Relaxed structures from a DFT study of the reaction Ni* + SiF4(g) → [1 Si in Ni's place, with 2 F adsorbed]* + NiF2(g) at a top Ni atom (originally bonded to 5 O) on bare NiO(100)

They can include metastable forms and reference structures, such as a clean host or a free molecule. Learned potentials proposed many of the starting structures, and made any amorphous part.

A slab (F2Ni79O80Si, net moment 2 μB), relaxed in r2SCAN+rVV10 with the first 64 atoms held:
162
Lattice="11.7531 0 0 2.9383 11.7208 0 0 0 27.5" pbc="T T F"
O 0 0.001 6
O 2.938 0.001 6
O 5.876 0.001 6
O 8.815 0.001 6
Ni 1.469 1.471 6.013
Ni 4.407 1.471 6.012
Ni 7.346 1.471 6.012
Ni 10.284 1.471 6.012
O 2.938 2.932 6
O 5.876 2.932 6
O 8.815 2.932 6
O 11.753 2.932 6
Ni 1.469 4.401 6.013
Ni 4.407 4.401 6.013
Ni 7.346 4.401 6.013
Ni 10.284 4.401 6.013
O 2.938 5.862 6
O 5.876 5.862 6
O 8.815 5.862 6
O 11.753 5.862 6
Ni 4.407 7.331 6.013
Ni 7.346 7.331 6.013
Ni 10.284 7.331 6.013
Ni 13.222 7.331 6.013
O 2.938 8.792 6
O 5.877 8.792 6
O 8.815 8.792 6
O 11.753 8.792 6
Ni 4.407 10.261 6.013
Ni 7.346 10.261 6.013
Ni 10.284 10.261 6.013
Ni 13.222 10.261 6.013
Ni 2.938 2.915 8.049
Ni 5.877 2.915 8.049
Ni 8.815 2.915 8.049
Ni 11.753 2.915 8.049
Ni 2.938 5.845 8.049
Ni 5.877 5.845 8.049
Ni 8.815 5.845 8.049
Ni 11.753 5.845 8.049
Ni 2.938 8.775 8.049
Ni 5.877 8.775 8.049
Ni 8.815 8.775 8.049
Ni 11.753 8.775 8.049
Ni 2.938 11.705 8.049
Ni 5.876 11.705 8.049
Ni 8.815 11.705 8.049
Ni 11.753 11.705 8.049
O 1.469 1.448 8.062
O 4.407 1.448 8.061
O 7.346 1.448 8.061
O 10.284 1.448 8.062
O 1.469 4.378 8.062
O 4.407 4.378 8.062
O 7.346 4.378 8.062
O 10.284 4.378 8.062
O 4.407 7.308 8.062
O 7.346 7.308 8.062
O 10.284 7.308 8.062
O 13.222 7.308 8.062
O 4.407 10.238 8.062
O 7.346 10.238 8.062
O 10.284 10.238 8.062
O 13.222 10.238 8.062
Ni 1.467 1.442 10.137
Ni 4.409 1.437 10.132
Ni 7.348 1.441 10.136
Ni 10.283 1.444 10.139
O 2.94 2.9 10.128
O 5.875 2.903 10.126
O 8.811 2.903 10.136
O 11.756 2.901 10.137
Ni 1.469 4.367 10.126
Ni 4.407 4.364 10.124
Ni 7.346 4.368 10.126
Ni 10.284 4.368 10.14
O 2.946 5.842 10.124
O 5.869 5.842 10.122
O 8.814 5.836 10.116
O 11.754 5.836 10.116
Ni 4.407 7.303 10.119
Ni 7.351 7.306 10.122
Ni 10.284 7.307 10.142
Ni 13.217 7.306 10.123
O 2.946 8.768 10.126
O 5.869 8.769 10.127
O 8.813 8.772 10.137
O 11.755 8.772 10.137
Ni 4.406 10.241 10.127
Ni 7.35 10.231 10.136
Ni 10.285 10.229 10.14
Ni 13.218 10.232 10.137
O 2.936 11.697 10.134
O 5.878 11.697 10.134
O 8.815 11.695 10.137
O 11.755 11.696 10.137
O 1.467 1.434 12.215
O 4.408 1.429 12.21
O 7.347 1.437 12.21
O 10.284 1.433 12.215
Ni 2.942 2.892 12.208
Ni 5.874 2.894 12.207
Ni 8.826 2.915 12.233
Ni 11.741 2.913 12.234
O 10.286 4.35 12.209
O 1.5 4.358 12.187
O 4.407 4.365 12.189
O 7.315 4.362 12.186
Ni 2.945 5.837 12.183
Ni 5.869 5.838 12.182
Ni 8.819 5.828 12.175
Ni 11.75 5.827 12.176
O 7.327 7.31 12.175
O 10.283 7.303 12.223
O 13.241 7.307 12.176
Ni 8.826 8.74 12.241
Ni 11.744 8.74 12.241
Ni 2.947 8.755 12.19
Ni 5.867 8.756 12.19
O 4.407 10.232 12.198
O 7.338 10.217 12.22
O 10.284 10.223 12.219
O 13.23 10.216 12.218
Ni 2.934 11.691 12.219
Ni 5.877 11.688 12.217
Ni 8.821 11.686 12.218
Ni 11.751 11.689 12.221
O 4.408 7.3 12.332
O 8.681 5.807 14.13
O 11.889 5.802 14.131
Ni 1.447 4.308 14.222
Ni 7.369 4.312 14.221
Ni 4.408 4.366 14.236
O 3.129 6.003 14.196
O 5.687 6.006 14.195
Ni 7.329 7.28 14.228
Ni 13.239 7.279 14.229
O 3.121 8.58 14.206
O 5.696 8.584 14.206
Ni 4.405 10.205 14.246
Ni 1.462 1.415 14.264
Ni 4.41 1.424 14.257
Ni 7.353 1.421 14.26
Ni 10.282 1.448 14.266
O 2.94 2.906 14.264
O 5.873 2.915 14.263
O 8.813 2.888 14.282
O 11.76 2.877 14.284
Si 4.408 7.288 14.342
O 11.79 8.747 14.291
O 8.777 8.751 14.291
Ni 7.377 10.229 14.257
Ni 10.286 10.17 14.268
Ni 13.19 10.233 14.257
O 2.927 11.646 14.271
O 5.887 11.653 14.271
O 8.818 11.683 14.266
O 11.75 11.677 14.267
Ni 10.283 4.509 14.46
Ni 10.286 7.122 14.456
F 4.409 7.291 15.97
F 10.284 5.832 16.05

A slab (F2Ni79O80Si, net moment 2 μB), relaxed in r2SCAN+rVV10 with the first 64 atoms held:
162
Lattice="11.7531 0 0 2.9383 11.7208 0 0 0 27.5" pbc="T T F"
O 0 0.001 6
O 2.938 0.001 6
O 5.876 0.001 6
O 8.815 0.001 6
Ni 1.469 1.471 6.013
Ni 4.407 1.471 6.012
Ni 7.346 1.471 6.012
Ni 10.284 1.471 6.012
O 2.938 2.932 6
O 5.876 2.932 6
O 8.815 2.932 6
O 11.753 2.932 6
Ni 1.469 4.401 6.013
Ni 4.407 4.401 6.013
Ni 7.346 4.401 6.013
Ni 10.284 4.401 6.013
O 2.938 5.862 6
O 5.876 5.862 6
O 8.815 5.862 6
O 11.753 5.862 6
Ni 4.407 7.331 6.013
Ni 7.346 7.331 6.013
Ni 10.284 7.331 6.013
Ni 13.222 7.331 6.013
O 2.938 8.792 6
O 5.877 8.792 6
O 8.815 8.792 6
O 11.753 8.792 6
Ni 4.407 10.261 6.013
Ni 7.346 10.261 6.013
Ni 10.284 10.261 6.013
Ni 13.222 10.261 6.013
Ni 2.938 2.915 8.049
Ni 5.877 2.915 8.049
Ni 8.815 2.915 8.049
Ni 11.753 2.915 8.049
Ni 2.938 5.845 8.049
Ni 5.877 5.845 8.049
Ni 8.815 5.845 8.049
Ni 11.753 5.845 8.049
Ni 2.938 8.775 8.049
Ni 5.877 8.775 8.049
Ni 8.815 8.775 8.049
Ni 11.753 8.775 8.049
Ni 2.938 11.705 8.049
Ni 5.876 11.705 8.049
Ni 8.815 11.705 8.049
Ni 11.753 11.705 8.049
O 1.469 1.448 8.062
O 4.407 1.448 8.061
O 7.346 1.448 8.061
O 10.284 1.448 8.062
O 1.469 4.378 8.062
O 4.407 4.378 8.062
O 7.346 4.378 8.062
O 10.284 4.378 8.062
O 4.407 7.308 8.062
O 7.346 7.308 8.062
O 10.284 7.308 8.062
O 13.222 7.308 8.062
O 4.407 10.238 8.062
O 7.346 10.238 8.062
O 10.284 10.238 8.062
O 13.222 10.238 8.062
Ni 1.469 1.443 10.134
Ni 4.407 1.443 10.132
Ni 7.346 1.442 10.131
Ni 10.284 1.443 10.131
O 2.938 2.906 10.13
O 5.879 2.907 10.131
O 8.812 2.908 10.132
O 11.753 2.906 10.131
Ni 1.468 4.372 10.147
Ni 4.405 4.367 10.13
Ni 7.346 4.372 10.131
Ni 10.285 4.372 10.134
O 2.942 5.841 10.131
O 5.873 5.84 10.128
O 8.813 5.837 10.131
O 11.752 5.837 10.132
Ni 4.406 7.3 10.124
Ni 7.35 7.301 10.126
Ni 10.285 7.301 10.133
Ni 13.218 7.299 10.131
O 2.941 8.763 10.128
O 5.876 8.764 10.125
O 8.814 8.769 10.13
O 11.754 8.768 10.132
Ni 4.407 10.237 10.126
Ni 7.346 10.234 10.13
Ni 10.285 10.23 10.132
Ni 13.222 10.231 10.131
O 2.936 11.696 10.129
O 5.878 11.696 10.13
O 8.816 11.694 10.131
O 11.753 11.694 10.131
O 1.469 1.423 12.206
O 4.418 1.426 12.196
O 7.346 1.438 12.203
O 10.276 1.424 12.193
Ni 2.933 2.905 12.215
Ni 5.872 2.903 12.213
Ni 8.817 2.899 12.211
Ni 11.759 2.904 12.213
O 1.477 4.37 12.233
O 4.413 4.369 12.199
O 7.334 4.379 12.209
O 10.273 4.365 12.205
Ni 2.941 5.83 12.203
Ni 5.866 5.837 12.192
Ni 8.815 5.83 12.214
Ni 11.76 5.822 12.22
O 7.346 7.298 12.193
O 10.276 7.305 12.202
O 13.227 7.3 12.203
Ni 2.948 8.745 12.195
Ni 5.869 8.751 12.186
Ni 8.813 8.759 12.212
Ni 11.757 8.752 12.217
O 4.409 10.225 12.19
O 7.337 10.217 12.21
O 10.284 10.224 12.206
O 13.234 10.213 12.21
Ni 2.94 11.688 12.212
Ni 5.876 11.692 12.212
Ni 8.818 11.69 12.209
Ni 11.752 11.686 12.209
O 4.417 7.302 12.312
Ni 10.285 1.41 14.248
O 11.712 2.834 14.221
O 2.978 2.851 14.22
Ni 7.368 4.323 14.242
O 11.716 5.857 14.226
O 3.157 6.034 14.192
O 5.706 6.003 14.206
Ni 7.333 7.278 14.242
O 3.118 8.585 14.208
O 5.707 8.58 14.195
Ni 4.41 10.206 14.242
Ni 7.369 10.24 14.246
Ni 13.206 10.224 14.247
Ni 1.472 1.434 14.266
Ni 4.408 1.428 14.251
Ni 7.345 1.422 14.251
O 5.889 2.925 14.26
O 8.811 2.885 14.256
Ni 10.303 4.347 14.265
Ni 4.375 4.362 14.263
O 8.776 5.81 14.26
Ni 13.232 7.24 14.266
Ni 10.281 7.274 14.254
O 8.782 8.758 14.265
O 11.787 8.755 14.264
Ni 10.288 10.201 14.255
O 2.934 11.636 14.261
O 5.886 11.641 14.261
O 8.823 11.68 14.26
O 11.75 11.671 14.257
Ni 1.423 4.296 14.43
Si 4.411 7.29 14.357
F 4.439 7.32 15.979
F 1.539 4.414 16.248

A slab (F2Ni79O80Si, net moment 2 μB), relaxed in r2SCAN+rVV10 with the first 64 atoms held:
162
Lattice="11.7531 0 0 2.9383 11.7208 0 0 0 27.5" pbc="T T F"
O 0 0.001 6
O 2.938 0.001 6
O 5.876 0.001 6
O 8.815 0.001 6
Ni 1.469 1.471 6.013
Ni 4.407 1.471 6.012
Ni 7.346 1.471 6.012
Ni 10.284 1.471 6.012
O 2.938 2.932 6
O 5.876 2.932 6
O 8.815 2.932 6
O 11.753 2.932 6
Ni 1.469 4.401 6.013
Ni 4.407 4.401 6.013
Ni 7.346 4.401 6.013
Ni 10.284 4.401 6.013
O 2.938 5.862 6
O 5.876 5.862 6
O 8.815 5.862 6
O 11.753 5.862 6
Ni 4.407 7.331 6.013
Ni 7.346 7.331 6.013
Ni 10.284 7.331 6.013
Ni 13.222 7.331 6.013
O 2.938 8.792 6
O 5.877 8.792 6
O 8.815 8.792 6
O 11.753 8.792 6
Ni 4.407 10.261 6.013
Ni 7.346 10.261 6.013
Ni 10.284 10.261 6.013
Ni 13.222 10.261 6.013
Ni 2.938 2.915 8.049
Ni 5.877 2.915 8.049
Ni 8.815 2.915 8.049
Ni 11.753 2.915 8.049
Ni 2.938 5.845 8.049
Ni 5.877 5.845 8.049
Ni 8.815 5.845 8.049
Ni 11.753 5.845 8.049
Ni 2.938 8.775 8.049
Ni 5.877 8.775 8.049
Ni 8.815 8.775 8.049
Ni 11.753 8.775 8.049
Ni 2.938 11.705 8.049
Ni 5.876 11.705 8.049
Ni 8.815 11.705 8.049
Ni 11.753 11.705 8.049
O 1.469 1.448 8.062
O 4.407 1.448 8.061
O 7.346 1.448 8.061
O 10.284 1.448 8.062
O 1.469 4.378 8.062
O 4.407 4.378 8.062
O 7.346 4.378 8.062
O 10.284 4.378 8.062
O 4.407 7.308 8.062
O 7.346 7.308 8.062
O 10.284 7.308 8.062
O 13.222 7.308 8.062
O 4.407 10.238 8.062
O 7.346 10.238 8.062
O 10.284 10.238 8.062
O 13.222 10.238 8.062
Ni 1.468 1.44 10.132
Ni 4.406 1.441 10.132
Ni 7.346 1.439 10.131
Ni 10.285 1.44 10.133
O 2.937 2.908 10.13
O 5.877 2.907 10.128
O 8.814 2.909 10.132
O 11.753 2.909 10.132
Ni 1.468 4.372 10.132
Ni 4.407 4.368 10.124
Ni 7.347 4.369 10.129
Ni 10.285 4.373 10.133
O 2.939 5.837 10.125
O 5.878 5.837 10.12
O 8.813 5.831 10.129
O 11.755 5.836 10.132
Ni 4.407 7.302 10.125
Ni 7.35 7.302 10.125
Ni 10.284 7.302 10.133
Ni 13.218 7.305 10.131
O 2.94 8.763 10.129
O 5.875 8.767 10.126
O 8.812 8.766 10.13
O 11.751 8.769 10.129
Ni 4.406 10.235 10.131
Ni 7.345 10.232 10.132
Ni 10.284 10.232 10.134
Ni 13.222 10.233 10.147
O 2.939 11.697 10.13
O 5.879 11.697 10.131
O 8.812 11.696 10.132
O 11.754 11.7 10.132
O 1.477 1.443 12.197
O 4.405 1.438 12.209
O 7.337 1.445 12.195
O 10.284 1.442 12.203
Ni 2.94 2.901 12.211
Ni 5.873 2.9 12.209
Ni 8.819 2.895 12.211
Ni 11.754 2.896 12.212
O 1.484 4.377 12.213
O 4.41 4.367 12.189
O 7.337 4.374 12.211
O 10.287 4.368 12.205
Ni 2.948 5.843 12.192
Ni 5.869 5.837 12.182
Ni 8.813 5.828 12.211
Ni 11.757 5.835 12.217
O 7.343 7.293 12.192
O 10.272 7.286 12.199
O 13.227 7.29 12.201
Ni 5.862 8.745 12.194
Ni 2.946 8.751 12.205
Ni 8.813 8.757 12.214
Ni 11.759 8.764 12.217
O 4.416 10.22 12.2
O 7.333 10.215 12.212
O 10.272 10.226 12.204
O 13.234 10.211 12.232
Ni 2.933 11.678 12.216
Ni 5.872 11.685 12.216
Ni 8.815 11.689 12.212
Ni 11.759 11.68 12.214
O 4.416 7.282 12.272
Ni 7.343 1.418 14.247
Ni 1.445 4.32 14.244
Ni 7.376 4.314 14.24
Ni 4.408 4.363 14.239
O 3.129 5.99 14.211
O 5.695 5.998 14.197
Ni 7.334 7.277 14.241
O 3.162 8.528 14.197
O 5.705 8.563 14.211
O 11.715 8.699 14.222
Ni 7.366 10.234 14.247
O 2.98 11.702 14.223
O 11.709 11.715 14.221
Ni 1.471 1.408 14.25
Ni 4.404 1.423 14.255
Ni 10.289 1.392 14.26
O 2.937 2.916 14.264
O 5.881 2.923 14.262
O 8.823 2.889 14.257
O 11.752 2.887 14.258
Ni 10.29 4.346 14.253
O 8.781 5.806 14.264
O 11.79 5.804 14.263
Ni 10.283 7.275 14.253
Ni 13.233 7.317 14.267
O 8.774 8.753 14.262
Ni 4.376 10.199 14.267
Ni 10.3 10.203 14.263
O 5.89 11.646 14.265
O 8.807 11.685 14.258
Si 4.412 7.279 14.384
Ni 13.176 10.265 14.43
F 4.441 7.252 16.003
F 13.296 10.137 16.247
